Relaxed structures: Pnma TiSi(110) on Fd-3m C(110)

1 cell of TiSi(110) on 4 of C(110), with [001] along [1-10]; the film is strained by +0.9% and −4.4% in the plane and +0.8% along its normal. The learned potential PET-MAD placed the film on the substrate, for up to three pairs of terminations. DFT then relaxed up to 6 Å on each side of the interface, with the rest of the substrate held and the rest of the film rigid, and the same atoms of each slab alone.

The interface (88 C, 8 H, 16 Si and 16 Ti atoms), relaxed in r2SCAN+rVV10:
128
Lattice="5.0329 0 0 0 7.1176 0 0 0 40.32" pbc="T T F"
H 2.515 1.197 6.636
H 5.032 1.197 6.636
H 1.258 3.25 6.637
H 3.774 3.25 6.637
H 2.515 4.755 6.636
H 5.032 4.755 6.636
H 1.258 6.809 6.637
H 3.774 6.809 6.637
C 0 1.797 7.548
C 2.516 1.797 7.548
C 1.258 2.65 7.548
C 3.775 2.65 7.548
C 0 5.356 7.548
C 2.516 5.356 7.548
C 1.258 6.209 7.548
C 3.775 6.209 7.548
C 1.258 0.003 8.776
C 3.774 0.003 8.776
C 0 0.886 8.777
C 2.516 0.886 8.777
C 1.258 3.561 8.776
C 3.774 3.561 8.776
C 0 4.444 8.777
C 2.516 4.444 8.777
C 0 1.778 10.032
C 2.517 1.778 10.032
C 1.258 2.669 10.032
C 3.774 2.669 10.032
C 0 5.337 10.032
C 2.517 5.337 10.032
C 1.258 6.228 10.032
C 3.774 6.228 10.032
C 1.258 0 11.287
C 3.775 0 11.287
C 0 0.89 11.287
C 2.517 0.89 11.287
C 1.258 3.559 11.287
C 3.775 3.559 11.287
C 0 4.449 11.287
C 2.517 4.449 11.287
C 0 1.779 12.545
C 2.517 1.779 12.545
C 1.258 2.669 12.545
C 3.775 2.669 12.545
C 0 5.338 12.545
C 2.517 5.338 12.545
C 1.258 6.228 12.545
C 3.775 6.228 12.545
C 1.258 0 13.803
C 3.775 0 13.803
C 0 0.89 13.803
C 2.517 0.89 13.803
C 1.258 3.559 13.803
C 3.775 3.559 13.803
C 0 4.449 13.803
C 2.517 4.449 13.803
C 0 1.779 15.061
C 2.517 1.779 15.061
C 1.258 2.669 15.061
C 3.775 2.669 15.061
C 0 5.338 15.061
C 2.517 5.338 15.061
C 1.258 6.228 15.061
C 3.775 6.228 15.061
C 1.258 0 16.32
C 3.775 0 16.32
C 0 0.89 16.32
C 2.517 0.89 16.32
C 1.258 3.559 16.32
C 3.775 3.559 16.32
C 0 4.449 16.32
C 2.517 4.449 16.32
C 0.001 1.787 17.569
C 2.518 1.789 17.573
C 1.257 2.674 17.598
C 3.779 2.683 17.581
C 0.004 5.339 17.576
C 2.508 5.326 17.582
C 1.256 6.22 17.583
C 3.771 6.213 17.567
C 1.256 0.019 18.829
C 3.768 0.003 18.779
C 2.521 0.871 18.811
C 5.027 0.882 18.808
C 1.267 3.568 18.901
C 3.77 3.576 18.857
C 0.004 4.44 18.9
C 2.518 4.456 18.869
C 0.014 5.498 19.984
C 2.549 1.76 20.052
C 4.995 1.773 20.056
C 1.268 2.569 20.122
C 3.757 2.684 20.079
C 2.52 5.35 20.123
C 1.263 6.225 20.145
C 3.774 6.234 20.076
Si 3.815 0.542 21.351
Ti 1.264 1.088 21.784
Ti 2.787 3.814 21.806
Si 0.2 3.301 22.456
Si 2.583 6.152 22.838
Ti 0.08 5.651 23.297
Ti 3.951 1.174 23.769
Si 1.349 0.49 24.243
Si 3.826 3.606 24.378
Ti 1.384 2.922 24.814
Ti 2.684 5.636 25.395
Si 0.228 4.955 25.766
Si 2.76 0.939 26.06
Ti 0.158 0.251 26.465
Ti 3.913 2.989 26.95
Si 1.322 2.299 27.367
Si 3.839 5.362 27.647
Ti 1.4 4.672 28.064
Ti 2.683 0.281 28.528
Si 0.246 6.716 28.941
Si 2.772 2.664 29.218
Ti 0.175 1.981 29.669
Ti 3.925 4.697 30.148
Si 1.37 4.021 30.52
Si 3.858 7.099 30.801
Ti 1.409 6.404 31.204
Ti 2.652 1.973 31.658
Si 0.178 1.295 32.277
Si 2.666 4.278 32.612
Ti 0.12 3.756 32.666
Ti 3.891 6.361 33.179
Si 1.375 5.873 33.769

The strained slab of Pnma TiSi(110) alone (16 Si and 16 Ti atoms), relaxed in r2SCAN+rVV10:
32
Lattice="5.0329 0 0 0 7.1176 0 0 0 25.6" pbc="T T F"
Si 3.75 1.583 6.521
Ti 1.24 1.078 7.1
Ti 2.5 3.695 7.609
Si 0.023 3.177 7.659
Si 2.586 6.148 8.011
Ti 0.028 5.476 8.621
Ti 3.817 1.046 9.073
Si 1.228 0.353 9.479
Si 3.761 3.441 9.757
Ti 1.28 2.763 10.129
Ti 2.562 5.478 10.625
Si 0.12 4.799 11.078
Si 2.627 0.767 11.341
Ti 0.034 0.084 11.745
Ti 3.781 2.813 12.243
Si 1.19 2.124 12.659
Si 3.707 5.187 12.94
Ti 1.268 4.497 13.356
Ti 2.55 0.106 13.82
Si 0.114 6.541 14.233
Si 2.64 2.489 14.51
Ti 0.044 1.806 14.961
Ti 3.793 4.521 15.441
Si 1.238 3.846 15.813
Si 3.726 6.924 16.093
Ti 1.277 6.229 16.497
Ti 2.52 1.797 16.95
Si 0.046 1.12 17.57
Si 2.534 4.103 17.904
Ti 5.021 3.581 17.958
Ti 3.759 6.186 18.471
Si 1.243 5.698 19.062

The interface (88 C, 8 H, 16 Si and 16 Ti atoms), relaxed in r2SCAN+rVV10:
128
Lattice="5.0329 0 0 0 7.1176 0 0 0 40.32" pbc="T T F"
H 2.515 1.197 6.926
H 5.032 1.197 6.926
H 1.258 3.25 6.926
H 3.774 3.25 6.926
H 2.515 4.755 6.926
H 5.032 4.755 6.926
H 1.258 6.809 6.926
H 3.774 6.809 6.926
C 0 1.797 7.837
C 2.516 1.797 7.837
C 1.258 2.65 7.838
C 3.775 2.65 7.838
C 0 5.356 7.837
C 2.516 5.356 7.837
C 1.258 6.209 7.838
C 3.775 6.209 7.838
C 1.258 0.003 9.066
C 3.774 0.003 9.066
C 0 0.886 9.066
C 2.516 0.886 9.066
C 1.258 3.561 9.066
C 3.774 3.561 9.066
C 0 4.444 9.066
C 2.516 4.444 9.066
C 0 1.778 10.322
C 2.517 1.778 10.322
C 1.258 2.669 10.322
C 3.774 2.669 10.322
C 0 5.337 10.322
C 2.517 5.337 10.322
C 1.258 6.228 10.322
C 3.774 6.228 10.322
C 1.258 0 11.576
C 3.775 0 11.576
C 0 0.89 11.576
C 2.517 0.89 11.576
C 1.258 3.559 11.576
C 3.775 3.559 11.576
C 0 4.449 11.576
C 2.517 4.449 11.576
C 0 1.779 12.835
C 2.517 1.779 12.835
C 1.258 2.669 12.835
C 3.775 2.669 12.835
C 0 5.338 12.835
C 2.517 5.338 12.835
C 1.258 6.228 12.835
C 3.775 6.228 12.835
C 1.258 0 14.093
C 3.775 0 14.093
C 0 0.89 14.093
C 2.517 0.89 14.093
C 1.258 3.559 14.093
C 3.775 3.559 14.093
C 0 4.449 14.093
C 2.517 4.449 14.093
C 0 1.779 15.351
C 2.517 1.779 15.351
C 1.258 2.669 15.351
C 3.775 2.669 15.351
C 0 5.338 15.351
C 2.517 5.338 15.351
C 1.258 6.228 15.351
C 3.775 6.228 15.351
C 1.258 0 16.609
C 3.775 0 16.609
C 0 0.89 16.609
C 2.517 0.89 16.609
C 1.258 3.559 16.609
C 3.775 3.559 16.609
C 0 4.449 16.609
C 2.517 4.449 16.609
C 2.517 1.784 17.868
C 5.03 1.779 17.879
C 1.255 2.662 17.869
C 3.779 2.665 17.876
C 0.003 5.338 17.872
C 2.512 5.336 17.851
C 1.255 6.235 17.865
C 3.775 6.223 17.865
C 1.245 0.026 19.13
C 3.76 0.015 19.117
C 2.508 0.903 19.129
C 1.264 3.54 19.125
C 0.007 4.428 19.137
C 2.513 4.425 19.094
C 5.019 0.886 19.162
C 3.781 3.56 19.152
C 2.464 5.355 20.253
C 1.266 6.226 20.328
C 3.738 6.206 20.344
C 2.548 1.78 20.407
C 5.022 1.808 20.405
C 1.262 2.621 20.413
C 3.788 2.657 20.444
C 0.018 5.373 20.37
Si 2.998 0.333 21.802
Si 1.059 3.892 21.885
Ti 3.504 4.68 21.868
Ti 0.589 6.647 22.367
Ti 4.432 2.176 22.831
Si 1.832 1.633 23.445
Si 4.591 4.538 23.927
Ti 2.085 4.021 24.225
Ti 3.322 6.718 24.494
Si 0.892 6.101 25.032
Si 3.361 1.996 25.3
Ti 0.783 1.353 25.768
Ti 4.561 4.044 26.327
Si 1.97 3.373 26.674
Si 4.465 6.462 26.92
Ti 2.017 5.779 27.366
Ti 3.3 1.382 27.85
Si 0.861 0.695 28.266
Si 3.375 3.77 28.529
Ti 0.782 3.098 28.92
Ti 4.532 5.792 29.464
Si 1.98 5.13 29.849
Si 4.438 1.054 30.092
Ti 2.015 0.376 30.561
Ti 3.275 3.085 30.991
Si 0.805 2.432 31.37
Si 3.336 5.397 31.946
Ti 0.775 4.818 32.039
Ti 4.543 0.424 32.523
Si 1.946 6.83 33.177
Ti 2.099 2.173 33.443
Si 4.609 2.877 33.372

The strained slab of Pnma TiSi(110) alone (16 Si and 16 Ti atoms), relaxed in r2SCAN+rVV10:
32
Lattice="5.0329 0 0 0 7.1176 0 0 0 25.6" pbc="T T F"
Ti 3.287 4.709 6.934
Si 0.764 4.003 7.007
Si 3.459 0.05 7.216
Ti 0.84 6.457 7.846
Ti 4.622 2.077 8.334
Si 2.056 1.486 8.436
Si 4.583 4.466 9.012
Ti 2.113 3.823 9.367
Ti 3.37 6.508 9.843
Si 0.931 5.853 10.301
Si 3.392 1.776 10.536
Ti 0.84 1.128 10.932
Ti 4.598 3.817 11.456
Si 2.011 3.159 11.848
Si 4.527 6.228 12.152
Ti 2.082 5.555 12.564
Ti 3.365 1.158 13.048
Si 0.926 0.47 13.464
Si 3.44 3.546 13.726
Ti 0.847 2.874 14.118
Ti 4.598 5.568 14.662
Si 2.045 4.905 15.046
Si 4.503 0.83 15.29
Ti 2.08 0.151 15.759
Ti 3.34 2.861 16.188
Si 0.871 2.207 16.568
Si 3.401 5.173 17.143
Ti 0.84 4.593 17.236
Ti 4.608 0.2 17.721
Si 2.011 6.606 18.375
Ti 2.164 1.949 18.64
Si 4.675 2.653 18.569
